Relaxed structures from a DFT study of these cases:
- H2 adsorbed on AlN(0001), with NH2 on three in four of the top Al atoms and NH3 on the rest, carrying the product of N-H* + MoF6 → N-MoF5* + HF
- the reaction MoF5* + H2 → MoHF4* + HF on AlN(0001), with NH2 on three in four of the top Al atoms and NH3 on the rest, carrying the product of N-H* + MoF6 → N-MoF5* + HF

They can include metastable forms and reference structures, such as a clean host or a free molecule. Learned potentials proposed many of the starting structures, and made any amorphous part.

A slab (Al48F5H35MoN60), relaxed in r2SCAN+rVV10 with the first 57 atoms held:
149
Lattice="10.7517 0 0 -5.3759 9.3113 0 0 0 30" pbc="T T F"
H 1.787 0.009 6
H -0.886 1.552 6
H 1.786 3.095 6
H 7.163 3.113 6
H 4.49 4.656 6
H 1.787 6.216 6
H 7.163 6.199 6
H -0.885 7.759 6
H 1.787 9.303 6
N 7.169 0.002 7.022
N 4.48 1.552 7.023
N 9.854 1.552 7.022
N 1.793 3.106 7.022
N 7.169 3.103 7.022
N -0.896 4.656 7.023
N 4.478 4.656 7.022
N -3.583 6.209 7.023
N 1.793 6.206 7.022
N -0.897 7.76 7.023
N 4.48 7.759 7.023
N -3.583 9.31 7.023
Al 3.621 0.063 7.587
Al 0.896 1.552 7.617
Al 6.199 1.552 7.587
Al 3.62 3.041 7.587
Al -1.755 3.167 7.587
Al 0.823 4.656 7.587
Al 6.272 4.656 7.617
Al -1.755 6.144 7.587
Al 3.62 6.271 7.587
Al 0.896 7.76 7.617
Al 6.199 7.759 7.587
Al 3.621 9.248 7.587
N 3.584 0 9.482
N 8.96 0 9.482
N 0.896 1.552 9.482
N 6.272 1.552 9.482
N -1.792 3.104 9.482
N 3.584 3.104 9.482
N 0.896 4.656 9.482
N 6.272 4.656 9.482
N -1.792 6.207 9.482
N 3.584 6.207 9.482
N -4.48 7.759 9.482
N 0.896 7.759 9.482
Al 1.792 0 10.07
Al 7.168 0 10.07
Al -0.896 1.552 10.07
Al 4.48 1.552 10.07
Al 1.792 3.104 10.07
Al 7.168 3.104 10.07
Al -0.896 4.656 10.07
Al 4.48 4.656 10.07
Al -3.584 6.207 10.07
Al 1.792 6.207 10.07
Al -0.896 7.759 10.07
Al 4.48 7.759 10.07
N 1.791 0.006 11.941
N 1.793 3.103 11.949
N -0.896 4.65 11.95
N 4.483 4.656 11.95
N 7.162 6.2 11.943
N -0.886 7.759 11.946
N 9.858 1.546 11.955
N 4.485 1.556 11.963
N 7.162 3.101 11.954
N 1.79 6.215 11.962
N 4.477 7.765 11.958
N 1.79 9.31 11.951
Al -1.796 6.208 12.545
Al -1.794 9.306 12.549
Al 8.947 0.004 12.584
Al 6.283 1.545 12.588
Al 0.898 1.553 12.577
Al 3.582 3.11 12.57
Al 8.953 3.096 12.564
Al 0.895 4.651 12.555
Al 6.271 4.651 12.585
Al 3.592 6.206 12.556
Al -4.473 7.761 12.55
Al 0.898 7.775 12.586
N 0.907 1.559 14.449
N 8.954 3.096 14.438
N 0.891 4.66 14.445
N -1.795 6.207 14.41
N 3.589 6.205 14.443
N -4.47 7.762 14.419
N -1.793 9.302 14.415
N 6.282 1.531 14.485
N 3.58 3.112 14.458
N 6.264 4.649 14.462
N 0.906 7.773 14.48
N 3.561 9.308 14.478
Al 4.474 1.543 14.974
Al -0.918 4.655 14.98
Al 1.789 6.207 14.97
Al 4.494 7.761 14.985
Al 1.799 0 15.054
Al -0.886 1.551 15.071
Al 1.782 3.104 15.092
Al 7.171 3.104 15.108
Al 4.484 4.648 15.092
Al -3.58 6.206 15.057
Al -0.905 7.756 15.054
Al 7.169 0 15.194
N 1.898 0.099 16.905
N -0.797 1.42 16.881
N 4.357 1.429 16.878
N 1.648 3.187 16.937
N 7.225 3.208 16.937
N -0.955 4.678 16.911
N 4.369 4.785 16.946
N 1.944 6.227 16.902
N 7.09 6.231 16.905
N -0.902 7.642 16.875
N 4.712 7.819 16.885
H 3.427 0.968 17.096
H 2.863 5.742 17.109
H 5.594 7.297 17.102
H 4.855 8.824 17.094
N 1.813 9.232 17.138
H -1.825 4.209 17.219
H -0.971 5.665 17.223
H 2.014 7.198 17.222
H 1.056 0.554 17.254
H 5.085 0.842 17.284
H -0.139 4.163 17.273
H 7.109 5.282 17.271
H 9.133 1.21 17.428
H -0.283 2.114 17.406
H 1.772 2.319 17.443
H 4.416 2.293 17.398
H 6.366 3.441 17.419
H 2.194 3.869 17.441
H 5.097 5.32 17.407
H -2.87 6.68 17.351
H -0.046 7.727 17.401
H -1.569 8.159 17.43
H -3.439 8.542 17.423
H 7.666 2.489 17.493
H 1.226 5.817 17.488
H 4.123 4.041 17.58
H 4.022 7.533 17.577
Mo 1.809 9.22 18.933
F 5.669 1.009 19.138
F 8.322 1.406 19.121
F 0.71 7.678 19.107
F 3.265 7.997 19.099
F 1.845 9.215 20.845

A slab (Al48F5H37MoN60), relaxed in r2SCAN+rVV10 with the first 57 atoms held:
151
Lattice="10.7517 0 0 -5.3759 9.3113 0 0 0 30" pbc="T T F"
H 1.787 0.009 6
H -0.886 1.552 6
H 1.786 3.095 6
H 7.163 3.113 6
H 4.49 4.656 6
H 1.787 6.216 6
H 7.163 6.199 6
H -0.885 7.759 6
H 1.787 9.303 6
N 7.169 0.002 7.022
N 4.48 1.552 7.023
N 9.854 1.552 7.022
N 1.793 3.106 7.022
N 7.169 3.103 7.022
N -0.896 4.656 7.023
N 4.478 4.656 7.022
N -3.583 6.209 7.023
N 1.793 6.206 7.022
N -0.897 7.76 7.023
N 4.48 7.759 7.023
N -3.583 9.31 7.023
Al 3.621 0.063 7.587
Al 0.896 1.552 7.617
Al 6.199 1.552 7.587
Al 3.62 3.041 7.587
Al -1.755 3.167 7.587
Al 0.823 4.656 7.587
Al 6.272 4.656 7.617
Al -1.755 6.144 7.587
Al 3.62 6.271 7.587
Al 0.896 7.76 7.617
Al 6.199 7.759 7.587
Al 3.621 9.248 7.587
N 3.584 0 9.482
N 8.96 0 9.482
N 0.896 1.552 9.482
N 6.272 1.552 9.482
N -1.792 3.104 9.482
N 3.584 3.104 9.482
N 0.896 4.656 9.482
N 6.272 4.656 9.482
N -1.792 6.207 9.482
N 3.584 6.207 9.482
N -4.48 7.759 9.482
N 0.896 7.759 9.482
Al 1.792 0 10.07
Al 7.168 0 10.07
Al -0.896 1.552 10.07
Al 4.48 1.552 10.07
Al 1.792 3.104 10.07
Al 7.168 3.104 10.07
Al -0.896 4.656 10.07
Al 4.48 4.656 10.07
Al -3.584 6.207 10.07
Al 1.792 6.207 10.07
Al -0.896 7.759 10.07
Al 4.48 7.759 10.07
N 1.793 0.006 11.943
N 1.791 3.103 11.948
N 4.485 4.655 11.948
N 7.162 6.205 11.946
N 1.788 9.309 11.948
N 9.858 1.546 11.951
N 4.486 1.552 11.966
N 7.163 3.103 11.953
N -0.897 4.651 11.953
N 1.788 6.216 11.96
N -0.887 7.756 11.951
N 4.479 7.765 11.96
Al 8.945 0.005 12.575
Al 6.286 1.546 12.583
Al 0.898 1.551 12.577
Al 3.582 3.11 12.562
Al 8.955 3.094 12.56
Al 0.896 4.652 12.553
Al 6.273 4.655 12.583
Al -1.799 6.208 12.555
Al 3.59 6.204 12.552
Al -4.471 7.765 12.562
Al 0.897 7.775 12.589
Al -1.795 9.302 12.558
N 0.904 1.559 14.446
N 3.581 3.108 14.447
N 8.957 3.09 14.433
N 0.894 4.66 14.44
N -1.804 6.198 14.428
N 3.585 6.2 14.436
N -4.473 7.775 14.436
N -1.786 9.293 14.431
N 6.291 1.537 14.478
N 6.269 4.656 14.459
N 0.907 7.775 14.485
N 3.555 9.31 14.463
Al 4.476 1.542 14.947
Al -0.912 4.647 14.972
Al 1.788 6.205 14.982
Al 4.482 7.761 14.965
Al 1.806 0.017 15.091
Al -0.885 1.544 15.064
Al 1.787 3.102 15.085
Al 7.175 3.114 15.094
Al 4.485 4.646 15.082
Al 7.16 6.213 15.077
Al -0.902 7.736 15.073
Al 7.172 0.002 15.184
N 1.967 0.125 16.91
N 9.951 1.37 16.875
N 4.541 1.512 16.861
N 1.658 3.148 16.931
N 7.205 3.258 16.919
N -0.908 4.578 16.902
N 4.356 4.756 16.934
N 1.95 6.167 16.909
N 7.037 6.311 16.915
N -0.847 7.632 16.884
N 4.622 7.852 16.861
H 4.784 8.873 17.041
H 2.879 5.686 17.108
H 5.456 7.309 17.134
N 1.789 9.244 17.137
H 4.659 0.548 17.188
H 5.342 2.029 17.227
H -0.087 4.026 17.21
H -1.786 4.114 17.197
H 3.682 1.839 17.295
H 1.741 2.211 17.319
H -0.876 5.53 17.276
H 1.969 7.116 17.284
H -3.472 7.203 17.328
H 9.109 1.292 17.426
H -0.183 1.98 17.394
H 6.478 3.787 17.378
H 5.098 5.313 17.35
H -2.618 9.045 17.398
H 1.19 0.229 17.545
H 2.224 3.76 17.5
H 4.237 3.944 17.521
H 7.368 5.568 17.512
H 1.237 5.696 17.453
H -1.626 7.345 17.455
H 3.898 7.615 17.533
H -0.068 7.801 17.497
H 7.563 2.581 17.581
Mo 1.783 9.24 18.928
F 8.166 1.53 19.08
F 0.794 7.62 19.129
F 3.309 8.121 19.117
F 5.539 0.857 19.156
H 0.831 4.46 19.634
H 0.937 5.181 19.792
F 1.864 9.284 20.841

A slab (Al48F5H37MoN60), relaxed in r2SCAN+rVV10 with the first 57 atoms held:
151
Lattice="10.7517 0 0 -5.3759 9.3113 0 0 0 30" pbc="T T F"
H 1.787 0.009 6
H -0.886 1.552 6
H 1.786 3.095 6
H 7.163 3.113 6
H 4.49 4.656 6
H 1.787 6.216 6
H 7.163 6.199 6
H -0.885 7.759 6
H 1.787 9.303 6
N 7.169 0.002 7.022
N 4.48 1.552 7.023
N 9.854 1.552 7.022
N 1.793 3.106 7.022
N 7.169 3.103 7.022
N -0.896 4.656 7.023
N 4.478 4.656 7.022
N -3.583 6.209 7.023
N 1.793 6.206 7.022
N -0.897 7.76 7.023
N 4.48 7.759 7.023
N -3.583 9.31 7.023
Al 3.621 0.063 7.587
Al 0.896 1.552 7.617
Al 6.199 1.552 7.587
Al 3.62 3.041 7.587
Al -1.755 3.167 7.587
Al 0.823 4.656 7.587
Al 6.272 4.656 7.617
Al -1.755 6.144 7.587
Al 3.62 6.271 7.587
Al 0.896 7.76 7.617
Al 6.199 7.759 7.587
Al 3.621 9.248 7.587
N 3.584 0 9.482
N 8.96 0 9.482
N 0.896 1.552 9.482
N 6.272 1.552 9.482
N -1.792 3.104 9.482
N 3.584 3.104 9.482
N 0.896 4.656 9.482
N 6.272 4.656 9.482
N -1.792 6.207 9.482
N 3.584 6.207 9.482
N -4.48 7.759 9.482
N 0.896 7.759 9.482
Al 1.792 0 10.07
Al 7.168 0 10.07
Al -0.896 1.552 10.07
Al 4.48 1.552 10.07
Al 1.792 3.104 10.07
Al 7.168 3.104 10.07
Al -0.896 4.656 10.07
Al 4.48 4.656 10.07
Al -3.584 6.207 10.07
Al 1.792 6.207 10.07
Al -0.896 7.759 10.07
Al 4.48 7.759 10.07
N 1.791 0.006 11.942
N 1.792 3.103 11.949
N 4.484 4.655 11.949
N 7.163 6.2 11.944
N -0.886 7.759 11.946
N 9.857 1.546 11.955
N 4.486 1.556 11.964
N 7.162 3.101 11.954
N -0.896 4.65 11.95
N 1.79 6.214 11.962
N 4.477 7.766 11.958
N 1.79 9.31 11.951
Al -1.795 6.209 12.546
Al 8.947 0.004 12.584
Al 6.283 1.545 12.587
Al 0.898 1.553 12.578
Al 3.581 3.111 12.569
Al 8.954 3.095 12.563
Al 0.895 4.651 12.554
Al 6.272 4.651 12.583
Al 3.593 6.206 12.555
Al -4.472 7.761 12.551
Al 0.897 7.775 12.586
Al -1.794 9.306 12.55
N 8.955 3.096 14.438
N 0.89 4.659 14.443
N -1.794 6.208 14.412
N 3.591 6.205 14.441
N -4.469 7.762 14.419
N -1.792 9.302 14.419
N 6.284 1.531 14.483
N 0.904 1.56 14.451
N 3.579 3.112 14.458
N 6.264 4.649 14.461
N 0.905 7.771 14.48
N 3.56 9.308 14.479
Al 4.475 1.545 14.97
Al -0.918 4.655 14.979
Al 1.79 6.205 14.965
Al 4.495 7.761 14.985
Al 1.8 0.002 15.057
Al -0.888 1.551 15.075
Al 1.78 3.103 15.093
Al 7.172 3.104 15.106
Al 4.485 4.648 15.089
Al -3.58 6.205 15.057
Al -0.905 7.756 15.061
Al 1.792 9.309 15.193
N 1.895 0.116 16.906
N -0.816 1.416 16.887
N 4.374 1.431 16.874
N 1.639 3.189 16.938
N 7.219 3.214 16.934
N -0.959 4.671 16.912
N 4.366 4.78 16.944
N 1.945 6.216 16.894
N 7.09 6.238 16.905
N -0.914 7.657 16.883
N 4.714 7.813 16.883
H 3.43 1.019 17.107
H 2.866 5.734 17.099
H 5.6 7.295 17.1
H 4.851 8.817 17.101
N 1.802 9.223 17.139
H 5.068 0.784 17.247
H -1.83 4.193 17.21
H -0.985 5.651 17.239
H 2.006 7.184 17.223
H 1.045 0.554 17.257
H -0.142 4.157 17.271
H 7.117 5.296 17.285
H -2.866 6.698 17.335
H 9.107 1.202 17.421
H -0.307 2.103 17.427
H 1.755 2.315 17.436
H 4.513 2.277 17.409
H 6.366 3.49 17.403
H 2.195 3.86 17.446
H 5.088 5.316 17.413
H -0.064 7.674 17.427
H -1.559 8.205 17.434
H -3.416 8.57 17.441
H 7.632 2.492 17.509
H 1.233 5.792 17.478
H 4.117 4.028 17.568
H 4.027 7.52 17.573
Mo 1.789 9.197 18.933
F 5.585 0.888 19.148
F 8.235 1.432 19.122
F 0.767 7.598 19.096
F 3.295 8.042 19.104
H 0.077 0.062 19.836
H 0.812 0.175 19.794
F 1.831 9.194 20.845

A slab (Al48F5H35MoN60), relaxed in r2SCAN+rVV10 with the first 57 atoms held:
149
Lattice="10.7517 0 0 -5.3759 9.3113 0 0 0 30" pbc="T T F"
H 1.787 0.009 6
H -0.886 1.552 6
H 1.786 3.095 6
H 7.163 3.113 6
H 4.49 4.656 6
H 1.787 6.216 6
H 7.163 6.199 6
H -0.885 7.759 6
H 1.787 9.303 6
N 7.169 0.002 7.022
N 4.48 1.552 7.023
N 9.854 1.552 7.022
N 1.793 3.106 7.022
N 7.169 3.103 7.022
N -0.896 4.656 7.023
N 4.478 4.656 7.022
N -3.583 6.209 7.023
N 1.793 6.206 7.022
N -0.897 7.76 7.023
N 4.48 7.759 7.023
N -3.583 9.31 7.023
Al 3.621 0.063 7.587
Al 0.896 1.552 7.617
Al 6.199 1.552 7.587
Al 3.62 3.041 7.587
Al -1.755 3.167 7.587
Al 0.823 4.656 7.587
Al 6.272 4.656 7.617
Al -1.755 6.144 7.587
Al 3.62 6.271 7.587
Al 0.896 7.76 7.617
Al 6.199 7.759 7.587
Al 3.621 9.248 7.587
N 3.584 0 9.482
N 8.96 0 9.482
N 0.896 1.552 9.482
N 6.272 1.552 9.482
N -1.792 3.104 9.482
N 3.584 3.104 9.482
N 0.896 4.656 9.482
N 6.272 4.656 9.482
N -1.792 6.207 9.482
N 3.584 6.207 9.482
N -4.48 7.759 9.482
N 0.896 7.759 9.482
Al 1.792 0 10.07
Al 7.168 0 10.07
Al -0.896 1.552 10.07
Al 4.48 1.552 10.07
Al 1.792 3.104 10.07
Al 7.168 3.104 10.07
Al -0.896 4.656 10.07
Al 4.48 4.656 10.07
Al -3.584 6.207 10.07
Al 1.792 6.207 10.07
Al -0.896 7.759 10.07
Al 4.48 7.759 10.07
N 1.793 0.006 11.943
N 1.791 3.102 11.948
N 4.485 4.655 11.948
N 7.162 6.205 11.946
N 1.788 9.309 11.948
N 9.858 1.546 11.951
N 4.486 1.552 11.966
N 7.163 3.103 11.952
N -0.897 4.651 11.953
N 1.788 6.216 11.96
N -0.887 7.756 11.951
N 4.479 7.765 11.96
Al 8.945 0.006 12.576
Al 6.286 1.546 12.582
Al 0.898 1.551 12.578
Al 3.581 3.11 12.562
Al 8.955 3.094 12.56
Al 0.896 4.652 12.553
Al 6.274 4.655 12.582
Al -1.799 6.208 12.555
Al 3.59 6.204 12.551
Al -4.471 7.766 12.562
Al 0.897 7.775 12.589
Al -1.795 9.302 12.558
N 0.903 1.559 14.448
N 3.581 3.108 14.447
N 8.957 3.09 14.433
N 0.893 4.659 14.439
N -1.804 6.198 14.428
N 3.586 6.201 14.435
N -4.473 7.775 14.436
N -1.786 9.292 14.432
N 8.93 0 14.464
N 6.291 1.537 14.478
N 6.269 4.657 14.458
N 0.907 7.775 14.484
Al 4.477 1.542 14.946
Al -0.912 4.647 14.973
Al 1.789 6.205 14.98
Al 4.482 7.762 14.965
Al 1.807 0.017 15.092
Al -0.886 1.544 15.067
Al 1.786 3.103 15.087
Al 7.175 3.114 15.093
Al 4.485 4.646 15.08
Al 7.159 6.214 15.077
Al -0.901 7.736 15.074
Al 7.171 0.001 15.184
N 1.967 0.127 16.912
N 9.947 1.373 16.881
N 4.542 1.512 16.861
N 1.657 3.155 16.935
N 7.203 3.261 16.918
N -0.908 4.579 16.905
N 4.356 4.756 16.933
N 1.951 6.165 16.906
N 7.035 6.313 16.915
N -0.846 7.625 16.886
N 4.621 7.852 16.861
H 4.78 8.873 17.045
H 2.878 5.682 17.108
H 5.455 7.311 17.136
N 1.786 9.237 17.136
H 4.665 0.55 17.19
H 5.342 2.033 17.227
H -0.086 4.027 17.213
H -1.785 4.114 17.198
H 3.681 1.834 17.296
H 1.736 2.218 17.323
H 5.097 5.318 17.346
H -0.877 5.533 17.274
H 1.967 7.112 17.284
H -3.473 7.204 17.329
H 9.103 1.295 17.431
H -0.188 1.981 17.401
H 6.479 3.795 17.375
H 1.234 5.693 17.443
H -2.62 9.047 17.404
H 1.19 0.233 17.546
H 2.247 3.757 17.491
H 4.259 3.937 17.516
H 7.368 5.569 17.512
H -1.628 7.345 17.456
H 3.896 7.614 17.532
H -0.068 7.796 17.501
H 7.558 2.584 17.581
Mo 1.773 9.228 18.927
F 8.117 1.543 19.076
F 0.829 7.584 19.125
F 3.33 8.156 19.123
F 5.502 0.8 19.152
F 1.848 9.286 20.84

A slab (Al48F4H36MoN60), relaxed in r2SCAN+rVV10 with the first 57 atoms held:
149
Lattice="10.7517 0 0 -5.3759 9.3113 0 0 0 30" pbc="T T F"
H 1.787 0.009 6
H -0.886 1.552 6
H 1.786 3.095 6
H 7.163 3.113 6
H 4.49 4.656 6
H 1.787 6.216 6
H 7.163 6.199 6
H -0.885 7.759 6
H 1.787 9.303 6
N 7.169 0.002 7.022
N 4.48 1.552 7.023
N 9.854 1.552 7.022
N 1.793 3.106 7.022
N 7.169 3.103 7.022
N -0.896 4.656 7.023
N 4.478 4.656 7.022
N -3.583 6.209 7.023
N 1.793 6.206 7.022
N -0.897 7.76 7.023
N 4.48 7.759 7.023
N -3.583 9.31 7.023
Al 3.621 0.063 7.587
Al 0.896 1.552 7.617
Al 6.199 1.552 7.587
Al 3.62 3.04 7.587
Al -1.755 3.167 7.587
Al 0.823 4.656 7.587
Al 6.272 4.656 7.617
Al -1.755 6.144 7.587
Al 3.62 6.271 7.587
Al 0.896 7.76 7.617
Al 6.199 7.759 7.587
Al 3.621 9.248 7.587
N 3.584 0 9.482
N 8.96 0 9.482
N 0.896 1.552 9.482
N 6.272 1.552 9.482
N -1.792 3.104 9.482
N 3.584 3.104 9.482
N 0.896 4.656 9.482
N 6.272 4.656 9.482
N -1.792 6.208 9.482
N 3.584 6.208 9.482
N -4.48 7.759 9.482
N 0.896 7.759 9.482
Al 1.792 0 10.07
Al 7.168 0 10.07
Al -0.896 1.552 10.07
Al 4.48 1.552 10.07
Al 1.792 3.104 10.07
Al 7.168 3.104 10.07
Al -0.896 4.656 10.07
Al 4.48 4.656 10.07
Al -3.584 6.208 10.07
Al 1.792 6.208 10.07
Al -0.896 7.759 10.07
Al 4.48 7.759 10.07
N 1.795 0.002 11.949
N 7.164 0 11.95
N -0.889 1.545 11.948
N 1.793 3.101 11.948
N 7.163 3.107 11.948
N 4.481 4.655 11.948
N 7.161 6.211 11.946
N 4.481 1.549 11.962
N -0.897 4.654 11.95
N 1.79 6.215 11.959
N -0.889 7.757 11.954
N 4.479 7.762 11.956
Al 8.954 0.002 12.567
Al 0.902 1.549 12.578
Al 6.278 1.553 12.569
Al 3.583 3.106 12.568
Al 8.958 3.094 12.551
Al 0.897 4.651 12.552
Al 6.271 4.662 12.572
Al -1.802 6.208 12.56
Al 3.591 6.206 12.56
Al -4.477 7.767 12.574
Al 0.895 7.77 12.581
Al -1.794 9.302 12.574
N 0.911 1.555 14.447
N 8.962 3.085 14.418
N 0.895 4.656 14.435
N 6.266 4.667 14.438
N -1.809 6.196 14.435
N 3.587 6.204 14.446
N 6.282 1.553 14.461
N 3.588 3.099 14.455
N -4.489 7.778 14.456
N 0.907 7.776 14.476
N -1.78 9.291 14.457
N 3.565 9.309 14.452
Al 4.485 1.542 14.99
Al -0.91 4.64 14.973
Al 1.786 6.209 14.991
Al 4.469 7.762 15.008
Al 1.803 0.011 15.105
Al 7.171 0.017 15.098
Al -0.88 1.546 15.057
Al 1.791 3.1 15.084
Al 7.177 3.13 15.061
Al 4.491 4.642 15.078
Al 7.149 6.213 15.087
Al -0.894 7.725 15.088
N 1.931 0.094 16.933
N -0.769 1.377 16.87
N 4.498 1.461 16.929
N 1.686 3.104 16.935
N 7.245 3.348 16.871
N -0.943 4.567 16.899
N 4.376 4.719 16.928
N 1.9 6.013 16.89
N 6.986 6.33 16.918
N -0.808 7.521 16.895
N 4.493 7.848 16.947
N 7.159 0.053 17.013
H -1.873 4.156 17.145
H 2.847 5.565 17.066
H 4.64 8.869 17.141
H 4.588 0.486 17.233
H 1.228 5.337 17.234
H 3.596 1.762 17.295
H 1.737 2.147 17.281
H 6.45 3.795 17.305
H -0.183 3.969 17.25
H 5.101 5.3 17.341
H -0.861 5.526 17.256
H -3.547 7.238 17.311
H 5.318 7.315 17.256
H 9.142 1.4 17.44
H -0.093 1.952 17.352
H 5.24 1.957 17.429
H -1.635 7.327 17.44
H 1.13 0.193 17.539
H 7.511 2.589 17.491
H 2.311 3.654 17.507
H 4.304 3.896 17.508
H 7.332 5.605 17.53
H 1.831 6.801 17.55
H 3.713 7.563 17.536
H -0.112 7.87 17.536
H -2.678 9.009 17.455
H 8.054 1.579 18.546
Mo 7.166 0.17 18.726
F 2.173 7.55 18.967
F 6.133 1.793 19.153
F 0.031 8.879 19.231
F 8.842 0.066 19.658
